Relaxed surfaces of NdCuO3 (Pbcm)

Miller indices refer to the conventional cell with roughly a = 3.9 Å, b = 12.3 Å, c = 5.4 Å. A slab's termination, or an adsorbate's site, needn't be the most stable one. Unless it was free, the lattice is the bulk crystal's, which may come from another functional.

A (111) slab with H added as an adsorbate (12 Cu, 1 H, 12 Nd and 36 O atoms), relaxed in r2SCAN with the first 20 atoms held:
61
Lattice="6.6699 0 0 2.3278 12.925 0 0 0 24.0254" pbc="T T F"
O 7.049 4.391 6.641
O 4.129 6.345 6.67
O 5.267 12.908 6.787
Cu 5.529 5.296 6.865
O 6.277 1.921 7.212
O 7.408 8.349 7.226
Nd 1.877 6.229 7.448
O 4.368 10.573 7.435
Nd 3.064 12.663 7.58
Cu 0.976 2.99 7.694
Cu 5.928 11.47 7.672
Nd 4.055 1.702 7.934
O 2.647 3.866 8.008
Nd 5.091 8.377 7.971
O 7.419 12.436 8.09
O 6.124 6.139 8.277
O 2.833 8.045 8.631
O 1.623 1.619 8.696
Cu 8.098 9.187 8.667
O 6.521 10.141 8.866
O 4.817 3.524 9.574
Cu 3.205 4.441 9.708
O 1.806 5.609 9.732
O 3.007 12.134 9.831
O 3.986 1.178 10.236
O 5.139 7.698 10.292
O 2.05 9.793 10.363
Nd 6.175 5.439 10.519
Nd 7.337 11.841 10.482
Cu 3.639 10.701 10.737
Cu 5.362 2.232 10.788
Nd 1.692 1.09 11.009
Nd 2.801 7.482 11.003
O 6.951 3.139 11.156
O 3.825 5.219 11.236
O 5.05 11.74 11.284
O 5.998 0.816 11.711
O 7.161 7.297 11.801
Cu 5.769 8.478 11.82
O 4.154 9.418 11.981
O 2.445 2.757 12.671
Cu 0.876 3.723 12.856
O 6.143 4.855 12.892
O 7.468 11.343 12.9
O 2.806 6.783 13.245
O 1.564 0.429 13.438
Nd 3.869 4.591 13.537
O 6.361 9.078 13.526
Nd 5.065 11.229 13.531
Nd 5.913 0.397 13.945
Cu 3.036 1.44 13.863
Cu 8.003 9.894 13.916
O 4.595 2.351 14.089
Nd 7.108 6.667 14.08
O 1.556 4.536 14.317
O 2.755 10.95 14.646
Cu 3.443 7.593 14.712
O 3.735 0.018 14.754
O 4.864 6.543 14.853
O 1.9 8.504 15.015
H 2.831 10.471 15.484

A (111) slab with H added as an adsorbate (12 Cu, 1 H, 12 Nd and 36 O atoms, net moment 0.4 μB), relaxed in r2SCAN with the first 20 atoms held:
61
Lattice="6.6699 0 0 2.3278 12.925 0 0 0 24.0254" pbc="T T F"
O 7.049 4.391 6.641
O 4.129 6.345 6.67
O 5.267 12.908 6.787
Cu 5.529 5.296 6.865
O 6.277 1.921 7.212
O 7.408 8.349 7.226
Nd 1.877 6.229 7.448
O 4.368 10.573 7.435
Nd 3.064 12.663 7.58
Cu 0.976 2.99 7.694
Cu 5.928 11.47 7.672
Nd 4.055 1.702 7.934
O 2.647 3.866 8.008
Nd 5.091 8.377 7.971
O 7.419 12.436 8.09
O 6.124 6.139 8.277
O 2.833 8.045 8.631
O 1.623 1.619 8.696
Cu 8.098 9.187 8.667
O 6.521 10.141 8.866
O 4.825 3.509 9.596
Cu 3.209 4.442 9.708
O 1.804 5.613 9.73
O 2.982 12.155 9.843
O 3.991 1.171 10.249
O 5.153 7.686 10.29
O 2.042 9.797 10.354
Nd 6.186 5.425 10.511
Nd 7.305 11.838 10.477
Cu 3.624 10.711 10.731
Cu 5.373 2.218 10.816
Nd 1.698 1.091 11.009
Nd 2.794 7.496 10.99
O 6.975 3.124 11.187
O 3.831 5.243 11.233
O 5.009 11.753 11.305
O 5.98 0.807 11.798
O 7.156 7.276 11.812
Cu 5.771 8.46 11.818
O 4.169 9.406 11.94
O 2.5 2.751 12.728
O 7.367 11.24 12.821
Cu 0.905 3.714 12.884
O 6.146 4.813 12.919
O 2.797 6.822 13.24
O 1.622 0.448 13.455
Nd 3.847 4.735 13.514
O 6.328 9.029 13.554
Nd 4.97 11.139 13.567
Nd 5.994 0.068 13.941
Cu 3.032 1.429 13.938
Cu 7.997 9.874 13.869
Nd 7.097 6.684 14.097
O 1.577 4.548 14.339
O 2.737 10.946 14.307
O 4.525 2.442 14.47
Cu 3.433 7.64 14.718
O 4.855 6.556 14.849
O 6.093 12.92 14.77
O 1.876 8.516 14.976
H 4.539 2.319 15.427

A (111) slab with H added as an adsorbate (12 Cu, 1 H, 12 Nd and 36 O atoms, net moment 1 μB), relaxed in r2SCAN with the first 20 atoms held:
61
Lattice="6.6699 0 0 2.3278 12.925 0 0 0 24.0254" pbc="T T F"
O 7.049 4.391 6.641
O 4.129 6.345 6.67
O 5.267 12.908 6.787
Cu 5.529 5.296 6.865
O 6.277 1.921 7.212
O 7.408 8.349 7.226
Nd 1.877 6.229 7.448
O 4.368 10.573 7.435
Nd 3.064 12.663 7.58
Cu 0.976 2.99 7.694
Cu 5.928 11.47 7.672
Nd 4.055 1.702 7.934
O 2.647 3.866 8.008
Nd 5.091 8.377 7.971
O 7.419 12.436 8.09
O 6.124 6.139 8.277
O 2.833 8.045 8.631
O 1.623 1.619 8.696
Cu 8.098 9.187 8.667
O 6.521 10.141 8.866
O 4.827 3.53 9.565
Cu 3.217 4.443 9.696
O 1.815 5.606 9.737
O 2.983 12.138 9.824
O 3.974 1.189 10.233
O 5.178 7.708 10.293
O 2.05 9.79 10.355
Nd 6.194 5.447 10.532
Nd 7.302 11.842 10.494
Cu 3.631 10.713 10.72
Cu 5.349 2.234 10.796
Nd 1.669 1.092 11.027
Nd 2.841 7.493 11.025
O 6.919 3.162 11.197
O 3.85 5.215 11.211
O 4.999 11.771 11.289
O 5.989 0.808 11.696
O 7.215 7.349 11.779
Cu 5.795 8.5 11.813
O 4.187 9.416 11.936
O 2.44 2.802 12.662
O 7.337 11.327 12.827
Cu 0.862 3.762 12.881
O 6.144 4.943 12.928
O 2.971 6.796 13.282
O 1.558 0.506 13.435
Nd 3.865 4.54 13.482
O 6.321 9.064 13.533
Nd 4.914 11.237 13.586
Nd 5.91 0.271 13.937
Cu 3.046 1.469 13.857
Cu 7.975 9.974 13.866
Nd 7.291 6.747 14.025
O 4.608 2.366 14.09
O 1.589 4.581 14.319
O 2.69 11.037 14.321
O 3.705 0.034 14.744
Cu 3.475 7.774 14.778
O 1.879 8.602 14.947
O 4.993 6.667 15.185
H 5.021 6.515 16.135

A (111) slab with H added as an adsorbate (12 Cu, 1 H, 12 Nd and 36 O atoms, net moment 1 μB), relaxed in r2SCAN with the first 20 atoms held:
61
Lattice="6.6699 0 0 2.3278 12.925 0 0 0 24.0254" pbc="T T F"
O 7.049 4.391 6.641
O 4.129 6.345 6.67
O 5.267 12.908 6.787
Cu 5.529 5.296 6.865
O 6.277 1.921 7.212
O 7.408 8.349 7.226
Nd 1.877 6.229 7.448
O 4.368 10.573 7.435
Nd 3.064 12.663 7.58
Cu 0.976 2.99 7.694
Cu 5.928 11.47 7.672
Nd 4.055 1.702 7.934
O 2.647 3.866 8.008
Nd 5.091 8.377 7.971
O 7.419 12.436 8.09
O 6.124 6.139 8.277
O 2.833 8.045 8.631
O 1.623 1.619 8.696
Cu 8.098 9.187 8.667
O 6.521 10.141 8.866
O 4.851 3.528 9.555
Cu 3.245 4.447 9.695
O 1.834 5.606 9.74
O 2.985 12.129 9.822
O 3.999 1.198 10.24
O 5.127 7.724 10.285
O 2.033 9.783 10.361
Nd 6.207 5.478 10.52
Nd 7.305 11.837 10.492
Cu 3.608 10.703 10.737
Cu 5.38 2.243 10.791
Nd 1.696 1.065 11.022
Nd 2.797 7.468 11.046
O 6.984 3.17 11.163
O 3.905 5.224 11.2
O 4.994 11.75 11.3
O 6.018 0.819 11.693
O 7.141 7.378 11.766
Cu 5.742 8.523 11.797
O 4.127 9.41 11.966
O 2.491 2.786 12.649
Cu 0.902 3.691 12.848
O 7.34 11.346 12.813
O 6.239 4.889 12.892
O 2.63 6.536 13.217
O 1.572 0.524 13.448
Nd 3.999 4.602 13.515
O 6.304 9.103 13.51
Nd 4.914 11.228 13.605
Cu 7.987 9.971 13.832
Nd 5.919 0.243 13.933
Cu 3.079 1.468 13.851
O 4.64 2.368 14.095
Nd 7.064 6.854 14.076
O 2.696 11.038 14.311
O 1.524 4.359 14.516
Cu 3.409 7.577 14.583
O 4.863 6.501 14.746
O 3.718 0.036 14.755
O 1.89 8.56 14.853
H 1.266 3.707 15.178

A (111) slab (12 Cu, 12 Nd and 36 O atoms), relaxed in r2SCAN with the first 20 atoms held:
60
Lattice="6.6699 0 0 2.3278 12.925 0 0 0 24.0254" pbc="T T F"
O 7.049 4.391 6.641
O 4.129 6.345 6.67
O 5.267 12.908 6.787
Cu 5.529 5.296 6.865
O 6.277 1.921 7.212
O 7.408 8.349 7.226
Nd 1.877 6.229 7.448
O 4.368 10.573 7.435
Nd 3.064 12.663 7.58
Cu 0.976 2.99 7.694
Cu 5.928 11.47 7.672
Nd 4.055 1.702 7.934
O 2.647 3.866 8.008
Nd 5.091 8.377 7.971
O 7.419 12.436 8.09
O 6.124 6.139 8.277
O 2.833 8.045 8.631
O 1.623 1.619 8.696
Cu 8.098 9.187 8.667
O 6.521 10.141 8.866
O 4.815 3.528 9.581
Cu 3.206 4.443 9.713
O 1.806 5.61 9.734
O 2.993 12.129 9.824
O 3.98 1.178 10.233
O 5.16 7.703 10.29
O 2.046 9.788 10.355
Nd 6.179 5.433 10.534
Nd 7.308 11.842 10.493
Cu 3.632 10.703 10.727
Cu 5.358 2.225 10.798
Nd 1.682 1.086 11.031
Nd 2.809 7.497 10.992
O 6.944 3.141 11.17
O 3.83 5.226 11.236
O 5.009 11.75 11.292
O 5.997 0.798 11.7
O 7.183 7.32 11.792
Cu 5.782 8.485 11.813
O 4.173 9.401 11.944
O 2.469 2.788 12.658
O 7.368 11.308 12.829
Cu 0.893 3.743 12.857
O 6.159 4.885 12.893
O 2.868 6.789 13.248
O 1.573 0.493 13.435
O 6.34 9.063 13.518
Nd 3.9 4.552 13.553
Nd 4.934 11.227 13.59
Cu 8.012 9.938 13.833
Nd 5.929 0.263 13.942
Cu 3.064 1.458 13.853
O 4.626 2.354 14.085
Nd 7.112 6.702 14.078
O 1.583 4.581 14.299
O 2.713 11.005 14.311
O 3.726 0.019 14.736
Cu 3.46 7.632 14.661
O 4.861 6.583 14.858
O 1.94 8.535 14.885
